Relaxed structures: C2/m Pt3Si(11-1) on P4/mmm TiAlN2(001) [rock salt (100)]

3 cells of Pt3Si(11-1) on 10 of TiAlN2(001), with [101] along [100]; the film is strained by +4.4% and +2.2% in the plane and −3.1% along its normal. The learned potential PET-MAD placed the film on the substrate, for up to three pairs of terminations. DFT then relaxed up to 6 Å on each side of the interface, with the rest of the substrate held and the rest of the film rigid, and the same atoms of each slab alone.

The interface (30 Al, 60 N, 54 Pt, 18 Si and 30 Ti atoms), relaxed in r2SCAN+rVV10:
192
Lattice="-5.8468 0 0 -2.9234 -14.6169 0 0 0 38.4" pbc="T T F"
N -7.313 -13.155 7.173
N -4.39 -13.155 7.173
N -7.313 -10.231 7.173
N -4.39 -10.231 7.173
N -4.39 -7.308 7.173
N -1.466 -7.308 7.173
N -4.39 -4.385 7.173
N -1.466 -4.385 7.173
N -4.39 -1.461 7.173
N -1.466 -1.461 7.173
Al -5.847 -14.614 7.26
Al -2.924 -14.614 7.26
Al -5.847 -11.691 7.26
Al -2.924 -11.691 7.26
Al -5.847 -8.768 7.26
Al -2.924 -8.768 7.26
Al -5.847 -5.844 7.26
Al -2.924 -5.844 7.26
Al -5.847 -2.921 7.26
Al -2.924 -2.921 7.26
Ti -7.309 -13.155 9.332
Ti -4.386 -13.155 9.332
N -5.847 -11.694 9.338
N -2.924 -11.694 9.338
Ti -7.309 -10.232 9.332
Ti -4.386 -10.232 9.332
N -5.847 -8.77 9.338
N -2.924 -8.77 9.338
Ti -4.386 -7.308 9.332
Ti -1.462 -7.308 9.332
N -5.847 -5.847 9.338
N -2.924 -5.847 9.338
Ti -4.386 -4.385 9.332
Ti -1.462 -4.385 9.332
N -5.847 -2.924 9.338
N -2.924 -2.924 9.338
Ti -4.386 -1.462 9.332
Ti -1.462 -1.462 9.332
N -2.924 0 9.338
N -0.001 0 9.338
N -7.308 -13.155 11.416
N -4.385 -13.155 11.416
Al -5.847 -11.694 11.416
Al -2.923 -11.694 11.416
N -7.308 -10.232 11.416
N -4.385 -10.232 11.416
Al -5.847 -8.77 11.416
Al -2.923 -8.77 11.416
N -4.385 -7.308 11.416
N -1.462 -7.308 11.416
Al -5.847 -5.847 11.416
Al -2.923 -5.847 11.416
N -4.385 -4.385 11.416
N -1.462 -4.385 11.416
Al -5.847 -2.923 11.416
Al -2.923 -2.923 11.416
N -4.385 -1.462 11.416
N -1.462 -1.462 11.416
Al -2.923 0 11.416
Al 0 0 11.416
Ti -7.306 -13.156 13.533
Ti -4.385 -13.155 13.534
N -5.847 -11.698 13.476
N -2.923 -11.701 13.469
Ti -7.315 -10.239 13.528
Ti -4.383 -10.24 13.531
N -5.85 -8.775 13.479
N -2.926 -8.775 13.465
Ti -4.382 -7.311 13.527
Ti -1.472 -7.312 13.526
N -5.849 -5.846 13.482
N -2.925 -5.845 13.468
Ti -4.383 -4.379 13.536
Ti -1.464 -4.38 13.533
N -5.847 -2.926 13.466
N -2.922 -2.924 13.462
Ti -4.383 -1.474 13.531
Ti -1.461 -1.473 13.528
N -5.845 -0.006 13.495
N -2.923 -0.004 13.496
N -1.477 -7.317 15.54
N -4.377 -13.156 15.591
N -7.308 -13.14 15.604
N -7.329 -10.255 15.578
N -4.376 -10.258 15.552
Al -5.857 -8.757 15.644
N -4.389 -7.312 15.554
Al -5.864 -5.87 15.65
N -4.371 -4.371 15.571
N -1.473 -4.366 15.57
N -4.377 -1.488 15.58
N -1.457 -1.487 15.594
Al -5.84 -0.025 15.642
Al -5.835 -11.683 15.681
Al -2.925 -11.686 15.679
Al -2.933 -8.76 15.68
Al -2.917 -5.86 15.67
Al -5.841 -2.934 15.706
Al -2.919 -2.925 15.704
Al -2.92 -0.035 15.655
N -5.857 -8.81 17.513
N -5.864 -5.834 17.528
N -5.824 -0.007 17.541
N -5.825 -11.691 17.622
N -2.954 -8.779 17.587
N -2.925 -5.841 17.566
N -5.832 -2.961 17.639
N -2.935 -0.026 17.559
N -2.945 -11.684 17.669
N -2.943 -2.924 17.669
Ti -7.27 -13.233 17.859
Ti -4.376 -13.193 17.891
Ti -7.299 -10.197 17.915
Ti -4.414 -4.415 17.926
Ti -4.408 -10.204 18.005
Ti -4.386 -7.292 17.971
Ti -1.444 -4.44 17.97
Ti -4.433 -1.434 18.047
Ti -1.429 -1.414 17.962
Ti -1.504 -7.317 18.127
Pt -2.712 -2.87 19.763
Pt -2.511 -11.966 19.856
Pt -5.611 -7.453 20.142
Pt -4.485 -14.03 20.342
Pt -7.481 -9.349 20.383
Si -3.081 -7.161 20.426
Pt -4.38 -4.986 20.422
Pt -7.404 -14.615 20.543
Si -6.015 -12.067 20.488
Pt -4.703 -10.018 20.515
Pt -1.509 -5.262 20.494
Si -0.485 -1.641 20.456
Pt -4.587 -2.511 21.914
Si -2.823 -10.395 22.216
Pt -1.639 -2.816 22.244
Si -2.897 -0.766 22.215
Pt -4.435 -12.181 22.294
Pt -1.571 -7.407 22.329
Si -5.696 -5.717 22.323
Pt -7.435 -12.499 22.372
Pt -4.392 -7.816 22.468
Pt -0.432 -0.159 22.895
Pt -6.216 -9.933 22.966
Pt -3.237 -5.058 22.972
Pt -5.776 -4.135 24.045
Pt -5.813 -13.96 24.085
Pt -2.83 -9.124 24.188
Pt -4.58 -1.548 24.63
Si -3.324 -13.353 24.781
Pt -4.572 -11.264 24.758
Si -6.248 -8.48 24.781
Pt -1.616 -6.365 24.76
Si -3.324 -3.608 24.781
Pt -7.479 -11.559 24.923
Pt -4.555 -6.687 24.923
Pt -1.632 -1.814 24.923
Pt -7.527 -13.98 26.419
Pt -4.603 -9.108 26.419
Pt -1.68 -4.236 26.419
Si -5.835 -12.187 26.562
Si -2.911 -7.315 26.562
Si -5.835 -2.442 26.562
Pt -4.612 -14.288 26.658
Pt -7.536 -9.416 26.658
Pt -4.612 -4.544 26.658
Pt -3.369 -11.605 27.241
Pt -6.292 -6.732 27.241
Pt -3.369 -1.86 27.241
Pt -5.795 -10.731 28.378
Pt -2.872 -5.859 28.378
Pt -5.795 -0.987 28.378
Pt -7.475 -12.941 28.877
Pt -4.552 -8.069 28.877
Pt -1.629 -3.197 28.877
Si -3.284 -10.178 29.137
Si -6.207 -5.305 29.137
Si -3.284 -0.433 29.137
Pt -4.492 -13.307 29.242
Pt -7.415 -8.435 29.242
Pt -4.492 -3.563 29.242
Pt -7.449 -10.827 30.761
Pt -4.526 -5.955 30.761
Pt -1.602 -1.083 30.761
Si -2.862 -13.94 30.871
Pt -4.518 -11.151 30.923
Si -5.785 -9.067 30.871
Pt -1.595 -6.279 30.923
Si -2.862 -4.195 30.871
Pt -4.518 -1.407 30.923
Pt -6.464 -13.406 31.273
Pt -3.54 -8.534 31.273
Pt -6.464 -3.662 31.273

The strained slab of C2/m Pt3Si(11-1) alone (54 Pt and 18 Si atoms), relaxed in r2SCAN+rVV10:
72
Lattice="-5.8468 0 0 -2.9234 -14.6169 0 0 0 25.6" pbc="T T F"
Pt -2.502 -11.946 7.228
Pt -5.599 -7.382 7.228
Pt -2.59 -2.491 7.194
Pt -1.935 -9.235 7.428
Pt -4.761 -14.338 7.567
Si -6.028 -12.121 7.567
Si -3.187 -7.127 7.577
Pt -4.418 -4.915 7.56
Si -0.427 -1.812 7.643
Pt -4.652 -0.078 7.744
Pt -4.786 -10.047 7.751
Pt -1.627 -5.153 7.787
Pt -4.625 -2.643 9.127
Si -2.836 -10.493 9.24
Si -2.947 -0.886 9.328
Pt -4.419 -12.34 9.368
Pt -1.542 -7.451 9.405
Si -5.716 -5.701 9.356
Pt -7.377 -12.654 9.591
Pt -4.48 -7.853 9.573
Pt -1.614 -2.939 9.597
Pt -6.263 -10.03 10.091
Pt -3.271 -5.15 10.135
Pt -0.387 -0.263 10.08
Pt -5.788 -14.097 11.243
Pt -2.865 -9.208 11.258
Pt -5.763 -4.279 11.251
Pt -4.563 -1.65 11.798
Si -3.311 -13.431 11.92
Pt -4.557 -11.365 11.86
Si -6.234 -8.559 11.92
Pt -1.616 -6.473 11.88
Si -3.311 -3.687 11.92
Pt -7.465 -11.638 12.062
Pt -4.542 -6.766 12.062
Pt -1.619 -1.893 12.062
Pt -7.513 -14.059 13.559
Pt -4.59 -9.187 13.559
Pt -1.667 -4.315 13.559
Si -5.821 -12.266 13.701
Si -2.898 -7.393 13.701
Si -5.821 -2.521 13.701
Pt -4.599 -14.367 13.797
Pt -7.522 -9.495 13.797
Pt -4.599 -4.622 13.797
Pt -3.355 -11.683 14.381
Pt -6.279 -6.811 14.381
Pt -3.355 -1.939 14.381
Pt -5.782 -10.81 15.518
Pt -2.858 -5.938 15.518
Pt -5.782 -1.065 15.518
Pt -7.462 -13.02 16.017
Pt -4.539 -8.148 16.017
Pt -1.615 -3.276 16.017
Si -3.271 -10.257 16.276
Si -6.194 -5.384 16.276
Si -3.271 -0.512 16.276
Pt -4.478 -13.386 16.382
Pt -7.402 -8.514 16.382
Pt -4.478 -3.642 16.382
Pt -7.436 -10.906 17.901
Pt -4.512 -6.034 17.901
Pt -1.589 -1.161 17.901
Si -2.849 -14.018 18.011
Si -5.772 -9.146 18.011
Si -2.849 -4.274 18.011
Pt -4.505 -11.23 18.062
Pt -1.581 -6.358 18.062
Pt -4.505 -1.485 18.062
Pt -6.45 -13.485 18.413
Pt -3.527 -8.613 18.413
Pt -6.45 -3.741 18.413

The interface (30 Al, 60 N, 54 Pt, 18 Si and 30 Ti atoms), relaxed in r2SCAN+rVV10:
192
Lattice="-5.8468 0 0 -2.9234 -14.6169 0 0 0 38.4" pbc="T T F"
N -7.313 -13.155 7.23
N -4.39 -13.155 7.23
N -7.313 -10.231 7.23
N -4.39 -10.231 7.23
N -4.39 -7.308 7.23
N -1.466 -7.308 7.23
N -4.39 -4.385 7.23
N -1.466 -4.385 7.23
N -4.39 -1.461 7.23
N -1.466 -1.461 7.23
Al -5.847 -14.614 7.316
Al -2.924 -14.614 7.316
Al -5.847 -11.691 7.316
Al -2.924 -11.691 7.316
Al -5.847 -8.768 7.316
Al -2.924 -8.768 7.316
Al -5.847 -5.844 7.316
Al -2.924 -5.844 7.316
Al -5.847 -2.921 7.316
Al -2.924 -2.921 7.316
Ti -7.309 -13.155 9.388
Ti -4.386 -13.155 9.388
N -5.847 -11.694 9.394
N -2.924 -11.694 9.394
Ti -7.309 -10.232 9.388
Ti -4.386 -10.232 9.388
N -5.847 -8.77 9.394
N -2.924 -8.77 9.394
Ti -4.386 -7.308 9.388
Ti -1.462 -7.308 9.388
N -5.847 -5.847 9.394
N -2.924 -5.847 9.394
Ti -4.386 -4.385 9.388
Ti -1.462 -4.385 9.388
N -5.847 -2.924 9.394
N -2.924 -2.924 9.394
Ti -4.386 -1.462 9.388
Ti -1.462 -1.462 9.388
N -2.924 0 9.394
N -0.001 0 9.394
N -7.308 -13.155 11.473
N -4.385 -13.155 11.473
Al -5.847 -11.694 11.473
Al -2.923 -11.694 11.473
N -7.308 -10.232 11.473
N -4.385 -10.232 11.473
Al -5.847 -8.77 11.473
Al -2.923 -8.77 11.473
N -4.385 -7.308 11.473
N -1.462 -7.308 11.473
Al -5.847 -5.847 11.473
Al -2.923 -5.847 11.473
N -4.385 -4.385 11.473
N -1.462 -4.385 11.473
Al -5.847 -2.923 11.473
Al -2.923 -2.923 11.473
N -4.385 -1.462 11.473
N -1.462 -1.462 11.473
Al -2.923 0 11.473
Al 0 0 11.473
N -5.848 -11.696 13.536
N -2.924 -11.696 13.529
N -5.846 -8.77 13.543
N -2.922 -8.772 13.535
N -5.846 -5.847 13.523
N -2.923 -5.845 13.515
N -5.847 -2.925 13.539
N -2.924 -2.923 13.539
N -2.926 0 13.541
N -0.002 -0.003 13.539
Ti -7.314 -13.156 13.588
Ti -4.386 -13.154 13.585
Ti -7.31 -10.24 13.586
Ti -4.382 -10.24 13.58
Ti -4.378 -7.302 13.577
Ti -1.465 -7.302 13.582
Ti -4.385 -4.387 13.58
Ti -1.463 -4.388 13.585
Ti -4.388 -1.464 13.588
Ti -1.463 -1.462 13.585
N -4.381 -13.153 15.615
N -7.307 -10.252 15.628
N -4.382 -10.237 15.638
N -4.372 -7.297 15.623
N -1.467 -7.285 15.605
N -4.376 -4.402 15.607
N -1.46 -4.393 15.636
N -1.465 -1.468 15.642
Al -5.833 -14.614 15.718
N -7.324 -13.164 15.665
Al -5.832 -11.68 15.726
Al -2.941 -11.688 15.738
Al -5.85 -8.759 15.686
Al -2.909 -8.758 15.696
Al -5.829 -5.849 15.706
Al -5.829 -2.932 15.732
Al -2.94 -2.948 15.702
N -4.389 -1.455 15.653
Al -0.022 -0.01 15.719
Al -2.935 -5.857 15.751
N -5.846 -14.588 17.628
N -5.857 -8.74 17.572
N -2.885 -8.747 17.578
N -5.847 -5.838 17.603
N -2.938 -2.979 17.605
N -5.856 -11.706 17.658
N -2.929 -11.71 17.684
N -2.935 -5.879 17.725
N -5.832 -2.915 17.654
N -0.043 -0.003 17.652
Ti -7.308 -13.138 17.852
Ti -1.468 -4.397 17.885
Ti -7.309 -10.18 18.028
Ti -4.378 -10.162 17.966
Ti -4.396 -7.36 18.005
Ti -7.246 -7.34 18.047
Ti -4.333 -1.514 17.975
Ti -1.505 -1.504 17.962
Ti -4.42 -13.123 18.124
Ti -4.453 -4.376 18.167
Pt -5.784 -0.105 19.734
Pt -2.757 -5.756 19.894
Pt -5.852 -10.695 20.134
Pt -2.918 -10.93 20.23
Si -4.242 -8.867 20.263
Pt -2.481 -1.615 20.301
Pt -5.642 -6.511 20.363
Pt -7.481 -8.53 20.529
Si -6.666 -4.266 20.451
Si -6.629 -14.251 20.684
Pt -4.589 -13.074 20.839
Pt -4.318 -3.659 20.761
Pt -6.937 -12.288 22.096
Pt -3.746 -7.452 22.082
Pt -0.757 -2.595 22.086
Pt -8.474 -14.61 22.404
Pt -2.465 -4.912 22.439
Si -7.145 -7.074 22.488
Pt -5.67 -9.645 22.609
Si -4.272 -2.095 22.618
Si -4.437 -11.693 22.751
Pt -2.672 -10.002 22.828
Pt -5.487 -5.176 22.843
Pt -2.597 -0.31 22.877
Pt -2.616 -2.732 24.242
Pt -2.759 -12.473 24.277
Pt -5.622 -7.53 24.292
Si -3.843 -5.786 24.448
Si -6.919 -10.672 24.48
Si -0.898 -0.934 24.473
Pt -5.665 -12.737 24.58
Pt -2.653 -7.86 24.568
Pt -5.538 -3.006 24.572
Pt -4.377 -10.104 25.056
Pt -1.454 -5.231 25.056
Pt -4.377 -0.359 25.056
Pt -3.913 -14.075 26.265
Pt -6.836 -9.202 26.265
Pt -3.913 -4.33 26.265
Si -7.227 -13.428 26.795
Si -4.303 -8.556 26.795
Si -1.38 -3.684 26.795
Pt -2.727 -11.442 26.852
Pt -5.65 -6.57 26.852
Pt -2.727 -1.698 26.852
Pt -5.566 -11.637 27.119
Pt -2.643 -6.765 27.119
Pt -5.566 -1.892 27.119
Pt -5.585 -14.063 28.419
Pt -2.661 -9.191 28.419
Pt -5.585 -4.319 28.419
Pt -8.486 -14.243 28.693
Pt -5.563 -9.37 28.693
Pt -2.64 -4.498 28.693
Si -3.979 -12.166 28.94
Si -6.902 -7.294 28.94
Si -3.979 -2.421 28.94
Pt -7.343 -11.623 29.34
Pt -4.42 -6.751 29.34
Pt -1.497 -1.879 29.34
Pt -3.778 -10.481 30.676
Pt -6.701 -5.609 30.676
Pt -3.778 -0.737 30.676
Pt -5.402 -12.729 30.854
Pt -2.478 -7.856 30.854
Pt -5.402 -2.984 30.854
Si -7.288 -10.014 31.008
Si -4.364 -5.142 31.008
Si -1.441 -0.27 31.008
Pt -8.512 -13.366 31.208
Pt -5.589 -8.494 31.208
Pt -2.665 -3.622 31.208

The strained slab of C2/m Pt3Si(11-1) alone (54 Pt and 18 Si atoms), relaxed in r2SCAN+rVV10:
72
Lattice="-5.8468 0 0 -2.9234 -14.6169 0 0 0 25.6" pbc="T T F"
Pt -5.601 -10.694 7.261
Pt -2.523 -5.971 7.327
Pt -5.571 -1.005 7.285
Si -6.779 -14.111 7.535
Si -3.954 -9.106 7.505
Si -6.673 -4.418 7.488
Pt -2.917 -11.308 7.637
Pt -5.637 -6.59 7.591
Pt -2.833 -1.637 7.629
Pt -7.447 -8.728 7.748
Pt -4.459 -13.587 7.837
Pt -4.37 -3.908 7.817
Pt -6.782 -12.429 9.139
Pt -0.895 -2.755 9.126
Pt -3.808 -7.571 9.286
Si -7.206 -7.031 9.448
Si -4.298 -2.187 9.539
Si -4.31 -11.898 9.565
Pt -5.619 -9.821 9.76
Pt -2.712 -4.956 9.802
Pt -5.619 -0.093 9.769
Pt -5.617 -5.175 10.034
Pt -2.648 -10.02 10.066
Pt -2.685 -0.284 10.055
Pt -2.773 -12.483 11.364
Pt -5.803 -7.603 11.358
Pt -2.778 -2.731 11.375
Si -6.877 -10.721 11.642
Si -1.044 -0.979 11.635
Pt -5.626 -12.735 11.708
Si -3.987 -5.875 11.651
Pt -5.625 -2.989 11.7
Pt -2.763 -7.9 11.789
Pt -4.382 -10.13 12.205
Pt -1.459 -5.257 12.205
Pt -4.382 -0.385 12.205
Pt -3.918 -14.1 13.414
Pt -6.841 -9.228 13.414
Pt -3.918 -4.356 13.414
Si -7.232 -13.454 13.944
Si -4.309 -8.582 13.944
Si -1.385 -3.71 13.944
Pt -2.732 -11.468 14.001
Pt -5.655 -6.596 14.001
Pt -2.732 -1.723 14.001
Pt -5.571 -11.663 14.268
Pt -2.648 -6.791 14.268
Pt -5.571 -1.918 14.268
Pt -5.59 -14.089 15.568
Pt -2.666 -9.217 15.568
Pt -5.59 -4.345 15.568
Pt -8.492 -14.269 15.841
Pt -5.568 -9.396 15.841
Pt -2.645 -4.524 15.841
Si -3.984 -12.192 16.089
Si -6.907 -7.32 16.089
Si -3.984 -2.447 16.089
Pt -7.349 -11.649 16.489
Pt -4.425 -6.777 16.489
Pt -1.502 -1.905 16.489
Pt -3.783 -10.507 17.825
Pt -6.706 -5.635 17.825
Pt -3.783 -0.763 17.825
Pt -5.407 -12.755 18.003
Pt -2.483 -7.882 18.003
Pt -5.407 -3.01 18.003
Si -7.293 -10.04 18.157
Si -4.369 -5.168 18.157
Si -1.446 -0.296 18.157
Pt -8.517 -13.392 18.357
Pt -5.594 -8.52 18.357
Pt -2.67 -3.647 18.357

The interface (30 Al, 60 N, 54 Pt, 18 Si and 30 Ti atoms), relaxed in r2SCAN+rVV10:
192
Lattice="-5.8468 0 0 -2.9234 -14.6169 0 0 0 38.4" pbc="T T F"
Ti -7.314 -13.156 7.244
Ti -4.39 -13.156 7.244
N -5.852 -11.694 7.194
N -2.929 -11.694 7.194
Ti -7.314 -10.233 7.244
Ti -4.39 -10.233 7.244
N -5.852 -8.771 7.194
N -2.929 -8.771 7.194
Ti -4.39 -7.31 7.244
Ti -1.467 -7.31 7.244
N -5.852 -5.847 7.194
N -2.929 -5.847 7.194
Ti -4.39 -4.386 7.244
Ti -1.467 -4.386 7.244
N -5.852 -2.924 7.194
N -2.929 -2.924 7.194
Ti -4.39 -1.463 7.244
Ti -1.467 -1.463 7.244
N -2.928 -0.001 7.194
N -0.005 -0.001 7.194
N -7.31 -13.155 9.251
N -4.386 -13.155 9.251
Al -5.846 -11.693 9.251
Al -2.923 -11.693 9.251
N -7.31 -10.232 9.251
N -4.386 -10.232 9.251
Al -5.846 -8.77 9.251
Al -2.923 -8.77 9.251
N -4.386 -7.308 9.251
N -1.463 -7.308 9.251
Al -5.846 -5.847 9.251
Al -2.923 -5.847 9.251
N -4.386 -4.385 9.251
N -1.463 -4.385 9.251
Al -5.846 -2.923 9.251
Al -2.923 -2.923 9.251
N -4.386 -1.462 9.251
N -1.463 -1.462 9.251
Al -2.923 0 9.251
Al 0 0 9.251
Ti -7.308 -13.155 11.331
Ti -4.385 -13.155 11.331
N -5.847 -11.694 11.331
N -2.923 -11.694 11.331
Ti -7.308 -10.232 11.331
Ti -4.385 -10.232 11.331
N -5.847 -8.77 11.331
N -2.923 -8.77 11.331
Ti -4.385 -7.308 11.331
Ti -1.462 -7.308 11.331
N -5.847 -5.847 11.331
N -2.923 -5.847 11.331
Ti -4.385 -4.385 11.331
Ti -1.462 -4.385 11.331
N -5.847 -2.923 11.331
N -2.923 -2.923 11.331
Ti -4.385 -1.462 11.331
Ti -1.462 -1.462 11.331
N -2.923 0 11.331
N 0 0 11.331
N -7.291 -13.161 13.409
N -4.382 -13.166 13.399
N -7.298 -10.236 13.386
N -4.383 -10.234 13.38
N -4.407 -7.304 13.38
N -1.473 -7.322 13.387
N -4.41 -4.387 13.38
N -1.486 -4.397 13.375
N -4.387 -1.454 13.399
N -1.485 -1.468 13.391
Al -5.827 -11.681 13.474
Al -2.92 -11.677 13.481
Al -5.839 -8.766 13.5
Al -2.938 -8.772 13.477
Al -2.944 -5.852 13.482
Al -5.869 -5.846 13.482
Al -2.941 -2.95 13.473
Al -5.872 -2.945 13.463
Al -5.846 -0.002 13.478
Al -2.919 -0.013 13.508
N -5.803 -11.686 15.415
N -2.911 -11.685 15.448
N -2.954 -8.785 15.399
N -2.961 -5.858 15.423
N -5.893 -5.836 15.421
N -2.967 -2.965 15.41
N -5.886 -2.939 15.394
N -0.004 -0.001 15.412
N -5.831 -8.76 15.476
N -2.909 -0.028 15.533
Ti -7.277 -13.098 15.72
Ti -4.334 -13.131 15.714
Ti -7.286 -10.245 15.729
Ti -1.514 -7.339 15.75
Ti -1.467 -1.566 15.722
Ti -4.438 -1.475 15.712
Ti -4.346 -10.215 15.849
Ti -4.418 -7.264 15.778
Ti -1.511 -4.461 15.819
Ti -4.434 -4.343 15.772
N -4.327 -13.339 17.634
N -7.143 -13.232 17.631
N -7.146 -10.258 17.585
N -1.673 -7.647 17.604
N -1.636 -1.834 17.612
N -4.501 -1.187 17.618
N -4.62 -7.029 17.651
N -1.631 -4.808 17.737
N -4.627 -3.969 17.669
Al -2.863 -0.073 17.716
N -4.276 -9.994 17.802
Al -8.585 -14.316 18.094
Al -5.815 -8.704 18.055
Al -5.663 -5.515 18.316
Al -2.795 -3.334 18.307
Al -2.638 -9.134 18.392
Al -2.796 -6.324 18.371
Al -5.678 -2.434 18.379
Al -7.131 -11.725 18.701
Al -4.327 -11.741 18.734
Pt -3.82 -4.913 20.262
Pt -0.754 -0.203 20.266
Pt -6.809 -9.49 20.366
Pt -5.965 -6.635 20.634
Pt -2.81 -11.78 20.66
Pt -2.896 -7.472 20.668
Pt -2.668 -2.37 20.664
Pt -5.763 -12.117 20.787
Pt -5.738 -2.676 20.836
Si -1.467 -4.547 20.922
Si -7.504 -13.893 21.027
Si -4.69 -8.86 21.118
Pt -2.792 -0.041 22.315
Pt -2.92 -9.698 22.5
Si -7.047 -7.981 22.54
Si -4.076 -12.906 22.584
Pt -5.639 -4.829 22.626
Si -3.965 -3.084 22.561
Pt -2.811 -5.281 22.791
Pt -5.743 -0.415 22.848
Pt -5.823 -10.15 22.855
Pt -7.503 -12.342 23.224
Pt -4.59 -7.441 23.25
Pt -1.568 -2.583 23.323
Pt -4.067 -11.481 24.463
Pt -6.994 -6.616 24.472
Pt -4.031 -1.721 24.472
Pt -5.796 -13.677 25.005
Si -7.467 -10.865 25.143
Pt -2.88 -8.798 25.062
Si -4.543 -5.993 25.143
Pt -5.774 -3.905 25.106
Si -1.62 -1.121 25.143
Pt -2.851 -13.944 25.285
Pt -5.774 -9.072 25.285
Pt -2.851 -4.2 25.285
Pt -5.822 -11.493 26.782
Pt -2.899 -6.621 26.782
Pt -5.822 -1.749 26.782
Si -7.054 -14.572 26.924
Si -4.13 -9.7 26.924
Si -1.207 -4.827 26.924
Pt -2.908 -11.801 27.02
Pt -5.831 -6.929 27.02
Pt -2.908 -2.057 27.02
Pt -4.588 -13.99 27.604
Pt -7.511 -9.117 27.604
Pt -4.588 -4.245 27.604
Pt -7.014 -13.116 28.741
Pt -4.091 -8.244 28.741
Pt -1.167 -3.372 28.741
Pt -5.771 -10.454 29.24
Pt -2.848 -5.582 29.24
Pt -5.771 -0.71 29.24
Si -4.503 -12.563 29.499
Si -1.58 -7.691 29.499
Si -4.503 -2.818 29.499
Pt -2.787 -10.82 29.605
Pt -5.71 -5.948 29.605
Pt -2.787 -1.075 29.605
Pt -2.821 -13.212 31.124
Pt -5.745 -8.34 31.124
Pt -2.821 -3.468 31.124
Si -7.004 -11.452 31.234
Si -4.081 -6.58 31.234
Si -1.158 -1.708 31.234
Pt -5.737 -13.536 31.285
Pt -2.814 -8.664 31.285
Pt -5.737 -3.792 31.285
Pt -4.759 -10.919 31.636
Pt -1.836 -6.047 31.636
Pt -4.759 -1.175 31.636
